Relaxed point defects in ZnIn2P4S12 (P2/c)

Each is one defect in a periodic cell, named by the atoms that it adds and removes. Nearby atoms may have rearranged, and its site needn't be the most stable one. Unless it was free, the lattice is the bulk crystal's, which may come from another functional.

Zn in place of one S atom (In8P16S47Zn5, charge -4), loosely relaxed in r2SCAN+rVV10:
76
Lattice="-12.0762 0 0.0404 -6.0381 10.4698 0.0202 -2.1038 0 -13.0877" pbc="T T T"
S -10.112 1.686 -11.555
S -7.16 3.698 -11.557
S -7.166 0.094 -11.47
S -13.003 3.668 -11.498
S -16.369 5.416 -11.525
S -13.247 0.227 -11.382
S -10.169 5.396 -11.418
S -13.067 7.046 -11.376
S -7.193 7.107 -11.44
S -16.118 8.809 -11.378
S -10.105 8.942 -11.38
S -4.091 1.835 -11.311
P -6.211 5.365 -10.975
P -9.092 0.09 -10.926
P -3.086 0.184 -10.818
P -12.127 5.307 -10.822
Zn -15.233 6.952 -9.913
Zn -9.147 7.076 -9.865
In -9.14 3.446 -9.849
In -18.21 8.997 -9.769
In -12.166 8.941 -9.702
In -15.066 3.561 -9.608
P -6.18 5.327 -8.76
P -9.127 0.135 -8.705
P -3.092 0.101 -8.591
P -12.046 5.334 -8.589
S -8.146 5.408 -8.256
S -8.05 1.751 -8.195
S -5.383 3.636 -8.159
S -17.291 7.066 -8.24
S -10.983 7.089 -8.247
S -14.3 8.808 -8.209
S -8.182 8.801 -8.175
S -5.032 0.128 -8.064
S -11.05 0.177 -8.145
S -11.06 3.633 -8.137
Zn -14.305 5.503 -8.101
S -14.13 1.657 -7.92
S -14.721 6.411 -6.165
S -6.192 5.022 -4.968
S -9.065 6.778 -4.927
S -12.114 8.714 -4.919
S -6.121 8.782 -4.922
S -6.004 1.617 -4.843
S -12.038 1.664 -4.792
S -9.161 3.403 -4.786
S -15.225 10.262 -4.84
S -9.162 10.326 -4.846
S -3.119 3.453 -4.706
S -12.179 5.054 -4.697
P -8.107 5.12 -4.362
P -14.281 5.337 -4.38
P -11.095 10.345 -4.325
P -17.163 10.354 -4.286
In -16.593 7.017 -3.452
In -8.084 1.489 -3.256
In -2.045 1.551 -3.2
Zn -5.031 3.625 -3.172
In -11.143 6.965 -3.224
Zn -11.137 3.453 -3.132
P -7.977 5.197 -2.162
P -14.05 5.046 -2.078
P -11.126 10.333 -2.102
P -17.153 10.381 -2.049
S -7.035 3.417 -1.694
S -4.141 1.597 -1.587
S -10.13 1.686 -1.627
S -9.946 5.137 -1.587
S -6.972 6.791 -1.645
S -10.101 8.702 -1.559
S -13.06 10.269 -1.573
S -13.028 3.344 -1.514
S -13.106 6.737 -1.477
S -7.007 10.349 -1.532
S -3.881 4.945 -1.422
S -16.127 8.84 -1.38

Zn in place of one S atom (In8P16S47Zn5, charge +3, atomic moments summing to 0.6 μB), relaxed in r2SCAN+rVV10:
76
Lattice="-12.0762 0 0.0404 -6.0381 10.4698 0.0202 -2.1038 0 -13.0877" pbc="T T T"
S -4.037 1.629 -11.577
S -7.129 3.565 -11.556
S -13.136 0.089 -11.48
S -10.109 1.585 -11.484
S -13.133 3.606 -11.542
S -16.271 5.16 -11.544
S -10.204 5.312 -11.466
S -13.158 7.001 -11.465
S -7.095 6.97 -11.485
S -9.954 8.726 -11.536
S -7.158 0.124 -11.372
S -16.057 8.722 -11.316
P -2.992 0.028 -11
P -6.166 5.218 -11.002
P -12.184 5.255 -10.958
P -9.077 0.011 -10.799
Zn -15.225 6.732 -10.091
In -11.96 8.857 -9.998
In -9.149 3.386 -9.857
Zn -9.07 6.976 -9.864
In -15.145 3.302 -9.792
In -18.18 8.879 -9.789
P -3.099 0.001 -8.764
P -6.045 5.236 -8.795
P -12.152 5.29 -8.752
P -9.15 0.103 -8.569
S -8.025 5.318 -8.252
S -14.143 5.358 -8.264
S -17.081 6.955 -8.303
S -5.044 0.046 -8.244
S -5.153 3.559 -8.201
S -11.214 7.042 -8.247
S -8.192 8.716 -8.234
S -11.091 0.042 -8.055
S -14.124 1.605 -8.119
S -11.208 3.644 -8.14
S -8.171 1.763 -8.046
S -3.054 3.528 -4.959
S -8.992 6.916 -5.011
S -6.078 8.827 -5.029
S -9.196 10.393 -4.987
S -12.023 1.718 -4.915
S -6.019 1.735 -4.931
S -9.129 3.526 -4.923
S -12.163 5.213 -4.915
S -6.133 5.167 -4.928
S -15.087 6.945 -4.913
S -12.154 8.795 -4.911
S -15.154 10.41 -4.877
P -5.058 0.008 -4.414
P -14.131 5.227 -4.393
P -8.115 5.229 -4.413
P -17.139 10.435 -4.377
In -2.048 1.551 -3.318
In -8.092 1.745 -3.288
Zn -11.126 3.487 -3.305
Zn -5.023 3.483 -3.324
In -10.937 7.068 -3.295
In -5.237 7.075 -3.315
Zn -14.107 8.675 -3.268
P -14.121 5.219 -2.196
P -8.058 5.225 -2.193
P -11.115 10.439 -2.173
P -17.16 10.467 -2.157
S -10.158 1.729 -1.66
S -4.14 1.722 -1.681
S -13.113 3.529 -1.674
S -7.051 3.526 -1.675
S -10.04 5.152 -1.68
S -4.011 5.187 -1.711
S -13.152 6.934 -1.659
S -13.094 10.399 -1.656
S -7.175 6.915 -1.603
S -16.113 8.786 -1.64
S -10.114 8.828 -1.567
S -6.99 10.366 -1.621

Zn in place of one S atom (In8P16S47Zn5, charge -1, atomic moments summing to 0.6 μB), relaxed in r2SCAN+rVV10:
76
Lattice="-12.0762 0 0.0404 -6.0381 10.4698 0.0202 -2.1038 0 -13.0877" pbc="T T T"
S -16.293 5.231 -11.59
S -10.051 1.674 -11.451
S -7.157 3.638 -11.547
S -16.103 8.842 -11.47
S -13.167 0.131 -11.434
S -7.091 0.073 -11.447
S -7.078 7.037 -11.418
S -10.026 8.873 -11.361
S -3.98 1.801 -11.275
S -13.023 3.615 -11.257
S -10.195 5.355 -11.327
S -13.13 6.986 -11.197
P -6.14 5.26 -10.986
P -9.009 0.065 -10.891
P -2.991 0.129 -10.831
P -12.124 5.267 -10.632
Zn -15.322 6.948 -10.245
Zn -9.062 7.026 -9.861
In -18.12 8.956 -9.772
In -9.077 3.393 -9.726
In -12.049 8.964 -9.67
In -15.019 3.488 -9.421
P -6.02 5.209 -8.774
P -9.047 0.003 -8.658
P -2.946 0.036 -8.605
P -11.981 5.402 -8.41
S -16.914 6.878 -8.34
S -5.339 3.466 -8.161
S -7.959 5.401 -8.208
S -10.848 7.12 -8.191
S -8.027 8.731 -8.168
S -10.97 0.051 -8.108
S -8.006 1.618 -8.099
S -14.138 8.727 -8.149
S -4.873 0.105 -8.036
S -13.942 1.582 -7.95
S -10.982 3.681 -8.008
Zn -14.264 5.078 -7.431
S -15.22 6.89 -5.033
S -3.184 3.358 -4.931
S -12.122 5.162 -4.909
S -6.201 5.166 -4.879
S -9.087 6.852 -4.927
S -12.179 8.793 -4.927
S -6.16 8.813 -4.933
S -9.217 10.333 -4.874
S -15.257 10.373 -4.868
S -12.095 1.692 -4.847
S -6.077 1.674 -4.849
S -9.135 3.447 -4.82
P -14.216 5.16 -4.74
P -8.167 5.187 -4.34
P -17.181 10.42 -4.317
P -11.144 10.4 -4.335
In -2.109 1.535 -3.268
Zn -11.159 3.467 -3.267
Zn -5.095 3.455 -3.283
In -11.153 7.077 -3.259
In -5.121 7.102 -3.278
In -8.139 1.531 -3.209
P -14.146 5.204 -2.427
P -8.094 5.194 -2.134
P -17.229 10.427 -2.084
P -11.182 10.4 -2.104
S -13.174 3.503 -1.773
S -4.023 5.148 -1.805
S -7.107 3.468 -1.651
S -13.249 6.858 -1.721
S -10.217 1.707 -1.614
S -4.176 1.678 -1.628
S -10.067 5.147 -1.61
S -7.151 6.857 -1.558
S -16.201 8.805 -1.524
S -10.161 8.773 -1.541
S -13.104 10.356 -1.536
S -7.069 10.398 -1.546

Zn in place of one S atom (In8P16S47Zn5, charge -5, atomic moments summing to 0.6 μB), loosely relaxed in r2SCAN+rVV10:
76
Lattice="-12.0762 0 0.0404 -6.0381 10.4698 0.0202 -2.1038 0 -13.0877" pbc="T T T"
S -13.048 3.733 -11.562
S -7.165 0.119 -11.474
S -10.122 1.669 -11.547
S -7.163 3.681 -11.538
S -16.382 5.364 -11.539
S -12.914 7.116 -11.517
S -10.138 5.358 -11.43
S -7.173 7.098 -11.437
S -16.09 8.792 -11.362
S -10.078 8.941 -11.384
S -13.207 0.223 -11.332
S -4.057 1.817 -11.284
P -6.203 5.348 -10.961
P -9.086 0.087 -10.909
P -12.12 5.333 -10.881
P -3.054 0.17 -10.795
Zn -15.09 6.917 -10.038
Zn -9.156 7.063 -9.888
In -9.154 3.442 -9.848
In -18.182 8.947 -9.736
In -12.166 8.94 -9.725
In -15.054 3.536 -9.523
P -9.11 0.14 -8.683
P -6.203 5.323 -8.741
P -3.084 0.058 -8.57
P -12.088 5.335 -8.637
S -8.185 5.393 -8.271
S -11.008 7.076 -8.274
S -8.047 1.779 -8.191
S -11.112 3.617 -8.193
Zn -14.325 5.604 -8.188
S -17.337 7.044 -8.176
S -8.197 8.745 -8.178
S -14.274 8.842 -8.191
S -5.03 0.103 -8.063
S -11.04 0.175 -8.137
S -5.435 3.624 -8.129
S -14.117 1.582 -7.854
S -14.807 6.384 -6.186
S -6.207 5.015 -4.962
S -6.173 8.844 -4.952
S -6.009 1.626 -4.851
S -9.068 6.789 -4.91
S -12.119 8.721 -4.914
S -12.029 1.698 -4.782
S -9.184 3.416 -4.785
S -15.237 10.26 -4.847
S -9.166 10.328 -4.828
S -3.118 3.468 -4.684
S -12.185 5.066 -4.707
P -8.117 5.123 -4.357
P -14.285 5.385 -4.392
P -17.177 10.372 -4.29
P -11.103 10.356 -4.326
In -16.603 7.04 -3.471
In -8.09 1.498 -3.277
In -2.042 1.574 -3.188
In -11.17 6.962 -3.213
Zn -11.167 3.45 -3.1
Zn -5.005 3.669 -3.139
P -7.983 5.194 -2.158
P -14.029 5.017 -2.082
P -11.135 10.343 -2.105
P -17.148 10.386 -2.045
S -7.038 3.415 -1.697
S -4.148 1.6 -1.58
S -10.12 1.689 -1.627
S -9.948 5.135 -1.582
S -6.977 6.786 -1.638
S -10.107 8.713 -1.569
S -13.069 10.277 -1.58
S -13.018 3.311 -1.462
S -7.003 10.345 -1.532
S -3.87 4.958 -1.419
S -13.084 6.708 -1.443
S -16.121 8.862 -1.352

In in place of one Zn atom (In9P16S48Zn3, charge +1), loosely relaxed in r2SCAN+rVV10:
76
Lattice="-12.0762 0 0.0404 -6.0381 10.4698 0.0202 -2.1038 0 -13.0877" pbc="T T T"
S -13.23 0.109 -11.471
S -7.185 0.061 -11.495
S -4.128 1.631 -11.502
S -10.132 1.656 -11.494
S -13.155 3.6 -11.491
S -7.106 3.596 -11.513
S -16.26 5.239 -11.424
S -10.206 5.282 -11.417
S -13.105 7.002 -11.414
S -7.112 6.995 -11.412
S -10.068 8.744 -11.413
S -16.161 8.785 -11.418
P -9.098 0.049 -10.923
P -3.069 0.03 -10.936
P -12.179 5.232 -10.902
P -6.173 5.25 -10.926
In -15.165 3.274 -9.774
In -9.128 3.357 -9.806
In -15.168 6.984 -9.788
Zn -9.129 6.994 -9.817
In -18.237 8.968 -9.771
In -12.087 8.966 -9.784
P -3.098 0.03 -8.695
P -9.149 0.057 -8.686
P -12.088 5.247 -8.691
P -6.091 5.226 -8.715
S -8.063 5.274 -8.198
S -17.226 6.991 -8.155
S -11.129 6.984 -8.2
S -8.188 8.745 -8.183
S -11.059 0.056 -8.104
S -5.013 0.089 -8.118
S -14.115 1.637 -8.091
S -8.099 1.662 -8.127
S -11.172 3.585 -8.111
S -5.135 3.588 -8.124
S -14.078 5.229 -8.146
S -14.172 8.794 -8.147
S -12.039 1.72 -4.854
S -5.999 1.719 -4.87
S -3.053 3.492 -4.865
S -12.163 5.189 -4.856
S -6.126 5.19 -4.875
S -15.07 6.885 -4.923
S -9.034 6.886 -4.942
S -12.121 8.818 -4.921
S -6.085 8.821 -4.947
S -15.195 10.401 -4.913
S -9.155 10.398 -4.929
S -9.092 3.492 -4.844
P -8.108 5.223 -4.358
P -11.074 10.436 -4.361
P -14.143 5.222 -4.336
P -17.114 10.439 -4.343
In -8.076 1.554 -3.255
In -2.036 1.552 -3.275
Zn -5.051 3.481 -3.26
In -5.057 7.118 -3.271
Zn -11.089 3.478 -3.242
In -11.089 7.116 -3.249
P -8.031 5.219 -2.153
P -14.07 5.22 -2.133
P -17.151 10.439 -2.113
P -11.113 10.438 -2.131
S -4.105 1.721 -1.659
S -7.059 3.486 -1.664
S -3.973 5.177 -1.654
S -10.143 1.721 -1.638
S -13.099 3.487 -1.642
S -10.011 5.174 -1.636
S -7.092 6.88 -1.568
S -10.071 8.823 -1.567
S -13.034 10.384 -1.568
S -6.994 10.385 -1.585
S -13.13 6.879 -1.545
S -16.111 8.822 -1.549

In in place of one Zn atom (In9P16S48Zn3, charge -1), relaxed in r2SCAN+rVV10:
76
Lattice="-12.0762 0 0.0404 -6.0381 10.4698 0.0202 -2.1038 0 -13.0877" pbc="T T T"
S -16.371 5.078 -11.605
S -12.853 7.06 -11.599
S -7.206 0.087 -11.498
S -4.091 1.647 -11.492
S -10.176 1.658 -11.477
S -7.164 3.563 -11.503
S -13.175 3.663 -11.477
S -16.186 8.848 -11.499
S -13.207 0.115 -11.433
S -10.181 5.255 -11.377
S -7.121 6.975 -11.421
S -10.054 8.76 -11.397
P -6.183 5.207 -10.96
P -9.133 0.047 -10.929
P -3.052 0.038 -10.919
P -12.166 5.292 -10.891
In -9.139 3.35 -9.816
In -15.174 3.362 -9.761
In -15.103 6.877 -9.761
Zn -9.13 6.97 -9.803
In -18.165 8.91 -9.781
In -12.146 8.922 -9.801
P -3.103 0.031 -8.697
P -9.106 0.063 -8.673
P -6.123 5.274 -8.723
P -12.095 5.195 -8.642
S -8.099 5.26 -8.218
S -11.142 6.958 -8.182
S -8.18 8.757 -8.197
S -11.034 0.048 -8.105
S -5.024 0.059 -8.141
S -14.149 1.651 -8.085
S -8.088 1.699 -8.141
S -11.118 3.539 -8.143
S -5.145 3.635 -8.124
S -17.39 7.02 -8.042
S -14.099 8.902 -8.033
S -13.956 4.997 -7.896
S -9.027 6.885 -4.952
S -6.003 1.722 -4.897
S -9.09 3.495 -4.852
S -3.059 3.494 -4.855
S -6.125 5.185 -4.874
S -15.07 6.884 -4.931
S -12.115 8.821 -4.941
S -6.086 8.831 -4.938
S -15.2 10.407 -4.905
S -9.156 10.405 -4.94
S -12.039 1.726 -4.848
S -12.161 5.19 -4.844
P -8.105 5.226 -4.362
P -11.078 10.444 -4.381
P -14.145 5.227 -4.34
P -17.117 10.446 -4.333
In -8.075 1.566 -3.266
In -2.043 1.556 -3.279
Zn -5.06 3.496 -3.274
In -11.094 7.122 -3.256
In -5.054 7.124 -3.263
Zn -11.09 3.485 -3.235
P -8.037 5.222 -2.155
P -11.119 10.446 -2.153
P -14.076 5.227 -2.132
P -17.155 10.451 -2.103
S -4.115 1.729 -1.672
S -7.064 3.49 -1.668
S -3.981 5.184 -1.666
S -10.142 1.731 -1.635
S -13.104 3.493 -1.649
S -10.015 5.174 -1.643
S -13.141 6.888 -1.551
S -7.104 6.879 -1.562
S -10.075 8.84 -1.583
S -13.037 10.39 -1.587
S -7 10.401 -1.579
S -16.12 8.836 -1.532

In in place of one P atom (In9P15S48Zn4, charge +2), loosely relaxed in r2SCAN+rVV10:
76
Lattice="-12.0762 0 0.0404 -6.0381 10.4698 0.0202 -2.1038 0 -13.0877" pbc="T T T"
S -10.233 5.407 -11.619
S -13.305 10.462 -11.641
P -3.046 0.109 -11.481
S -4.174 1.69 -11.478
S -13.109 3.591 -11.512
S -13.202 6.967 -11.53
S -13.183 0.274 -11.363
S -6.997 3.544 -11.416
S -16.24 5.275 -11.356
S -9.921 8.787 -11.403
S -10.179 1.629 -11.334
S -7.186 6.95 -11.187
S -16.286 8.814 -11.244
P -12.168 5.281 -11.021
P -9.091 0.013 -10.867
P -6.118 5.249 -10.806
In -9.179 3.628 -10.092
In -12.189 8.794 -10.005
Zn -15.298 6.957 -9.856
In -14.964 3.366 -9.676
In -18.211 9.109 -9.453
Zn -8.757 6.929 -9.29
P -12.015 5.333 -8.809
S -5.646 0.535 -8.671
P -5.976 5.22 -8.6
P -14.948 10.314 -8.615
S -10.987 7.089 -8.378
S -11.008 3.703 -8.219
S -13.93 5.388 -8.177
S -14.173 8.491 -8.237
S -13.883 1.863 -8.07
S -7.957 5.018 -8.065
S -17.116 6.981 -8.096
S -7.491 1.272 -7.982
S -4.893 3.666 -8.001
S -8.052 8.696 -7.973
S -10.722 0.287 -7.94
In -3.367 0.242 -7.406
S -9.102 6.821 -4.954
S -12.21 8.772 -4.969
S -6.04 1.691 -4.878
S -6.17 5.154 -4.856
S -15.138 6.826 -4.92
S -6.121 8.796 -4.911
S -9.24 10.293 -4.865
S -12.088 1.679 -4.813
S -9.135 3.433 -4.827
S -3.119 3.445 -4.791
S -12.218 5.135 -4.849
S -15.225 10.357 -4.816
P -8.154 5.175 -4.354
P -14.193 5.188 -4.31
P -17.155 10.403 -4.282
P -11.233 10.39 -4.343
In -11.153 7.05 -3.257
In -8.139 1.552 -3.195
In -2.04 1.63 -3.199
Zn -11.116 3.454 -3.222
Zn -5.1 3.516 -3.203
In -5.088 7.096 -3.24
P -14.119 5.221 -2.101
P -8.08 5.196 -2.15
P -17.19 10.412 -2.054
P -11.176 10.396 -2.123
S -4.161 1.683 -1.669
S -10.208 1.704 -1.577
S -13.128 3.505 -1.579
S -7.097 3.467 -1.642
S -10.061 5.14 -1.639
S -4.017 5.179 -1.605
S -13.186 6.898 -1.56
S -7.146 6.863 -1.581
S -10.097 8.79 -1.617
S -7.062 10.362 -1.563
S -16.184 8.793 -1.46
S -13.088 10.35 -1.543

In in place of one P atom (In9P15S48Zn4, charge -2), loosely relaxed in r2SCAN+rVV10:
76
Lattice="-12.0762 0 0.0404 -6.0381 10.4698 0.0202 -2.1038 0 -13.0877" pbc="T T T"
S -13.243 3.668 -11.556
S -13.169 0.123 -11.466
S -4.062 1.696 -11.502
S -7.147 0.005 -11.449
S -10.1 1.578 -11.447
S -7.192 3.593 -11.439
S -10.224 5.203 -11.384
S -16.359 5.304 -11.435
S -7.225 6.984 -11.354
S -10.03 8.818 -11.429
S -13.091 7.012 -11.336
S -16.075 8.677 -11.332
P -3.022 0.077 -10.936
P -6.225 5.25 -10.889
P -15.099 10.44 -10.854
P -12.206 5.215 -10.751
In -15.146 3.432 -9.752
Zn -9.207 6.851 -9.789
Zn -15.035 6.95 -9.755
In -18.182 8.905 -9.79
In -12.041 8.868 -9.7
In -9.227 3.312 -9.646
P -3.024 0.114 -8.704
P -6.132 5.256 -8.685
P -15.098 10.434 -8.624
S -4.953 0.251 -8.186
S -7.932 1.539 -8.154
S -5.288 3.527 -8.185
In -12.117 5.198 -8.212
S -17.28 7.005 -8.155
S -8.079 8.88 -8.156
S -14.03 1.724 -8.142
S -14.514 5.298 -8.127
S -8.088 5.279 -8.129
S -10.863 7.262 -8.143
S -14.152 8.693 -8.123
S -17.015 10.429 -8.056
S -10.907 3.239 -7.823
S -6.015 1.728 -4.864
S -3.076 3.502 -4.868
S -12.199 5.205 -4.862
S -15.109 6.909 -4.886
S -9.044 6.875 -4.919
S -12.124 8.835 -4.921
S -6.096 8.834 -4.914
S -15.207 10.413 -4.88
S -9.17 10.423 -4.935
S -12.043 1.728 -4.825
S -9.089 3.493 -4.815
S -6.135 5.197 -4.844
P -11.084 10.451 -4.356
P -14.182 5.238 -4.341
P -8.112 5.221 -4.32
P -17.124 10.446 -4.309
In -2.049 1.56 -3.272
Zn -5.059 3.485 -3.253
In -8.08 1.565 -3.231
Zn -11.065 3.457 -3.203
In -11.094 7.13 -3.245
In -5.082 7.128 -3.235
P -14.082 5.224 -2.134
P -8.046 5.223 -2.115
P -17.165 10.447 -2.079
P -11.12 10.446 -2.124
S -13.109 3.492 -1.655
S -10.144 1.719 -1.598
S -4.115 1.728 -1.645
S -7.071 3.493 -1.63
S -10.03 5.181 -1.617
S -3.982 5.176 -1.647
S -13.135 6.879 -1.554
S -10.087 8.831 -1.556
S -13.036 10.396 -1.551
S -7.009 10.408 -1.563
S -7.11 6.884 -1.532
S -16.14 8.825 -1.504

In in place of one P atom (In9P15S48Zn4, charge -4), loosely relaxed in r2SCAN+rVV10:
76
Lattice="-12.0762 0 0.0404 -6.0381 10.4698 0.0202 -2.1038 0 -13.0877" pbc="T T T"
S -13.169 0.087 -11.472
S -4.051 1.669 -11.517
S -13.235 3.656 -11.514
S -10.111 1.551 -11.45
S -7.2 3.566 -11.437
S -16.37 5.264 -11.416
S -10.031 8.784 -11.405
S -13.2 10.466 -11.395
S -10.239 5.196 -11.341
S -13.085 6.994 -11.315
S -7.234 6.952 -11.349
S -16.084 8.66 -11.323
P -3.021 0.05 -10.943
P -6.236 5.22 -10.882
P -15.111 10.424 -10.834
P -12.215 5.201 -10.675
Zn -9.234 6.831 -9.755
Zn -15.031 6.939 -9.778
In -18.194 8.87 -9.788
In -9.246 3.295 -9.658
In -15.153 3.414 -9.75
In -12.056 8.849 -9.681
P -3.03 0.103 -8.717
P -6.152 5.227 -8.681
P -15.122 10.415 -8.608
S -4.956 0.255 -8.22
S -5.302 3.5 -8.187
S -8.096 8.866 -8.16
S -7.959 1.518 -8.134
S -14.034 1.708 -8.149
In -12.139 5.194 -8.078
S -8.109 5.237 -8.139
S -14.544 5.298 -8.137
S -17.316 6.978 -8.141
S -10.882 7.263 -8.101
S -14.185 8.669 -8.122
S -17.042 10.398 -8.051
S -10.94 3.195 -7.867
S -12.251 9.143 -5.231
S -8.867 6.85 -5.088
S -12.238 5.092 -4.959
S -3.081 3.507 -4.865
S -15.056 6.916 -4.852
S -6.101 8.832 -4.9
S -15.204 10.395 -4.885
S -9.175 10.439 -4.931
S -12.032 1.731 -4.819
S -5.974 1.854 -4.819
S -9.06 3.491 -4.836
S -6.054 5.151 -4.835
P -5.086 0.036 -4.424
P -8.056 5.236 -4.384
P -14.156 5.212 -4.316
P -17.122 10.45 -4.312
In -8.049 1.569 -3.25
In -2.054 1.571 -3.267
Zn -11.043 3.592 -3.255
In -11.109 7.31 -3.257
Zn -5.056 3.503 -3.247
In -5.067 7.099 -3.242
P -8.051 5.189 -2.162
P -5.018 0.014 -2.129
P -14.102 5.235 -2.078
P -17.144 10.453 -2.092
S -4.127 1.834 -1.699
S -13.096 3.486 -1.67
S -4.032 5.139 -1.674
S -10.137 1.731 -1.635
S -7.046 3.483 -1.649
S -9.976 5.092 -1.592
S -7.122 6.868 -1.574
S -13.002 10.392 -1.578
S -6.992 10.378 -1.582
S -16.11 8.831 -1.53
S -13.281 6.825 -1.334
S -9.924 9.11 -1.301

In in place of one P atom (In9P15S48Zn4, charge +1, atomic moments summing to 0.6 μB), loosely relaxed in r2SCAN+rVV10:
76
Lattice="-12.0762 0 0.0404 -6.0381 10.4698 0.0202 -2.1038 0 -13.0877" pbc="T T T"
P -3.018 0.07 -11.694
S -10.233 5.382 -11.583
S -13.299 10.457 -11.634
S -13.102 3.569 -11.503
S -13.205 6.949 -11.499
S -4.157 1.682 -11.373
S -6.992 3.527 -11.382
S -13.127 0.207 -11.327
S -10.166 1.629 -11.291
S -16.234 5.264 -11.344
S -9.926 8.727 -11.25
S -7.161 6.941 -11.233
S -16.272 8.812 -11.212
P -12.174 5.257 -10.993
P -9.082 0.004 -10.85
P -6.114 5.25 -10.811
In -9.16 3.623 -10.041
In -12.154 8.795 -9.996
Zn -15.292 6.953 -9.853
In -14.987 3.276 -9.685
Zn -8.821 7.021 -9.409
In -18.273 9.189 -9.429
P -12.038 5.309 -8.779
S -5.669 0.603 -8.715
P -5.994 5.255 -8.605
P -14.942 10.306 -8.599
S -11.022 7.046 -8.316
S -11.034 3.668 -8.205
S -13.969 5.348 -8.189
S -14.148 8.493 -8.222
S -7.982 5.092 -8.087
S -17.14 7.023 -8.117
S -13.894 1.868 -8
S -4.918 3.714 -7.966
S -10.705 0.28 -7.903
S -7.508 1.272 -7.943
S -8.085 8.653 -7.924
In -3.4 0.21 -7.502
S -12.204 8.783 -4.964
S -6.09 8.805 -4.95
S -12.05 1.692 -4.86
S -6.04 1.705 -4.866
S -12.211 5.148 -4.855
S -15.132 6.836 -4.927
S -9.089 6.834 -4.934
S -9.248 10.311 -4.902
S -9.127 3.445 -4.823
S -3.119 3.462 -4.817
S -6.165 5.159 -4.847
S -15.19 10.361 -4.818
P -14.187 5.197 -4.322
P -8.147 5.184 -4.341
P -17.129 10.414 -4.316
P -11.22 10.403 -4.344
In -2.036 1.632 -3.276
In -11.146 7.06 -3.253
In -5.093 7.104 -3.251
In -8.139 1.558 -3.183
Zn -11.117 3.455 -3.232
Zn -5.097 3.503 -3.19
P -14.113 5.214 -2.113
P -8.078 5.199 -2.136
P -17.203 10.417 -2.093
P -11.165 10.409 -2.124
S -4.139 1.688 -1.68
S -7.088 10.35 -1.676
S -10.224 1.702 -1.586
S -13.125 3.493 -1.611
S -7.1 3.467 -1.628
S -10.059 5.142 -1.633
S -4.011 5.177 -1.617
S -13.181 6.889 -1.564
S -7.136 6.86 -1.566
S -10.099 8.797 -1.608
S -16.206 8.799 -1.477
S -13.077 10.365 -1.538

In in place of one P atom (In9P15S48Zn4, charge -1, atomic moments summing to 0.6 μB), loosely relaxed in r2SCAN+rVV10:
76
Lattice="-12.0762 0 0.0404 -6.0381 10.4698 0.0202 -2.1038 0 -13.0877" pbc="T T T"
S -13.171 0.121 -11.476
S -4.048 1.709 -11.498
S -13.193 3.609 -11.481
S -10.085 1.58 -11.439
S -7.188 3.6 -11.447
S -10.22 5.239 -11.372
S -16.34 5.295 -11.398
S -7.201 6.991 -11.377
S -10.038 8.823 -11.411
S -13.182 10.458 -11.434
S -13.12 6.999 -11.319
S -16.075 8.678 -11.342
P -3.016 0.086 -10.928
P -12.202 5.23 -10.903
P -6.222 5.255 -10.886
P -15.096 10.434 -10.851
Zn -9.171 6.949 -9.797
In -18.177 8.921 -9.804
In -15.241 3.411 -9.681
Zn -15.134 6.957 -9.716
In -12.036 8.934 -9.671
In -9.159 3.283 -9.642
P -3.013 0.123 -8.697
P -6.155 5.266 -8.679
P -15.1 10.42 -8.62
S -4.938 0.275 -8.164
S -14.485 5.293 -8.155
S -8.123 5.302 -8.164
S -10.87 7.268 -8.168
S -8.071 8.886 -8.156
S -7.935 1.518 -8.121
S -14.013 1.733 -8.146
S -5.331 3.536 -8.144
In -12.093 5.217 -8.134
S -17.299 7.009 -8.144
S -14.148 8.674 -8.139
S -10.972 3.197 -7.962
S -17.01 10.395 -8.038
S -6.016 1.726 -4.859
S -3.078 3.494 -4.869
S -12.202 5.204 -4.883
S -15.115 6.903 -4.898
S -9.048 6.876 -4.925
S -12.126 8.834 -4.916
S -6.102 8.829 -4.907
S -15.208 10.405 -4.88
S -9.168 10.42 -4.93
S -12.047 1.721 -4.828
S -9.093 3.489 -4.822
S -6.137 5.196 -4.846
P -14.186 5.233 -4.353
P -8.115 5.219 -4.327
P -17.125 10.441 -4.307
P -11.083 10.45 -4.35
In -2.048 1.554 -3.264
Zn -5.057 3.482 -3.255
In -8.079 1.551 -3.231
Zn -11.064 3.449 -3.225
In -11.086 7.137 -3.244
In -5.077 7.127 -3.233
P -14.074 5.225 -2.146
P -8.045 5.218 -2.122
P -17.163 10.443 -2.077
P -11.117 10.447 -2.117
S -13.093 3.498 -1.663
S -10.14 1.718 -1.602
S -4.111 1.73 -1.641
S -7.069 3.489 -1.638
S -10.031 5.174 -1.627
S -3.971 5.176 -1.648
S -13.13 6.883 -1.564
S -10.078 8.832 -1.55
S -7.006 10.404 -1.555
S -7.11 6.877 -1.531
S -16.133 8.824 -1.503
S -13.032 10.392 -1.54
